KBTiO4 (I-4)

This crystal was derived from NaBTiO4 (I-4; itself a constructed crystal) by replacing Na by K.

How was it computed?
VASP relaxed the cell in r2SCAN, with PBE PAW potentials (B, O, K_sv, Ti_sv), a 520 eV cutoff, Gaussian smearing of 0.02 eV. That geometry also served for the hybrid HSE06 (Quantum ESPRESSO). A copy was also relaxed with PBEsol (VASP) and the machine-learned potential PET-OMat-S.

Computing times, on virtual CPUs of a shared Intel Xeon server
Method | k-points | One run
r2SCAN (VASP) | 7×7×7 | not given
PBEsol (VASP) | 7×7×7 | not given
TASK (VASP) | 7×7×7 | not given
DD-r2SCANH (VASP) | 4×4×4 | not given
HSE06 (Quantum ESPRESSO) | 4×4×4 | 11 min on 16 CPUs
HSE06+BSE (VASP) | 7×7×7 | not given
PET-OMat-S | n/a | under 1 s on 1 CPU
PBEsol+DMFT (w2dynamics) | 8×8×8 | not given
One run is the wall time to compute the 7-atom cell from scratch, at fixed geometry with those k-points, plus any analysis of its bands, orbitals and charges, which differs between methods. One run of DD-r2SCANH (VASP) leaves out the run for its permittivity. The time of a method with +BSE in its name includes its semilocal bands and screening, but not the run whose gap it borrows. DMFT's k-points and times are for primitive cells, which can have fewer atoms, and one run covers its bands and all the iterations of its loop.

Where are the atoms?
The crystal is tetragonal (I-4). Its primitive cell in fractional coordinates:
a, b, c = 5.27, 5.27, 5.27 Å; α, β, γ = 120.18°, 120.18°, 89.69°
B 0.25 0.75 0.5
O 0.3086 0.6393 0.2231
O 0.3607 0.5838 0.6693
O 0.4162 0.0855 0.7769
O 0.9145 0.6914 0.3307
K 0 0 0
Ti 0.5 0.5 0

What is known of its stability?
At 0 K, PBEsol finds it unstable against strain.

What does the calculation predict?
Band gap (eV): r2SCAN gives 4.52, HSE06 gives 5.79, PBEsol gives 4.07
Formation energy (eV/atom): r2SCAN gives −2.849, PBEsol gives −2.711
Volume per atom (Å³): r2SCAN gives 14.74, PBEsol gives 14.72, PET-OMat-S gives 15.19
Mean static permittivity: PBEsol gives 10.1
Harmonic-mean electron mass (m_e): r2SCAN gives 4.207, PBEsol gives 3.943
Mean electronic permittivity: PBEsol gives 3.20
Highest TO phonon at Γ (cm⁻¹): PBEsol gives 1027, PET-OMat-S gives 1015

In r2SCAN the gap is indirect; the valence edge is mainly O p; the conduction edge is mainly Ti d. The hybrid DD-r2SCANH in the program VASP disagrees on the band gap, giving 7.49 eV. Dynamical mean-field theory (PBEsol+DMFT in w2dynamics; U = 4.6 eV and J = 0.57 eV on Ti d; a static U of 8 eV on O p) describes the paramagnet at 600 K. Such results depend on U and J, and a gap is typically 0.6 eV off. The paramagnet is an insulator, whose states are 2% Ti d just below the gap and 84% just above. It has a gap of about 5.4 eV and no large unscreened d moment. Excitons were added by the Bethe-Salpeter equation (HSE06+BSE, in VASP), on PBEsol bands moved rigidly to the gap of HSE06. In tests, such excitons' binding energies lay up to 35% above those of published calculations. The ions are held still. In a polar crystal their screening weakens the real binding, at times severalfold if it is well under 1 eV. The equation's k-mesh and limited bands can put its refractive index 5% off, or 10% near the absorption edge. HSE06's gap is often 1 to 3 eV too narrow in a wide-gap crystal, and about 1 eV in a thin film, which puts the excitons too low by as much, and an index up to 15% too high. In HSE06+BSE, the lowest direct exciton's binding energy is 1.77 eV, the lowest bright exciton's energy is 4.31 eV and the mean refractive index at 589 nm is 1.84. The binding energy counts from the smallest direct gap, and that exciton is dark or weak.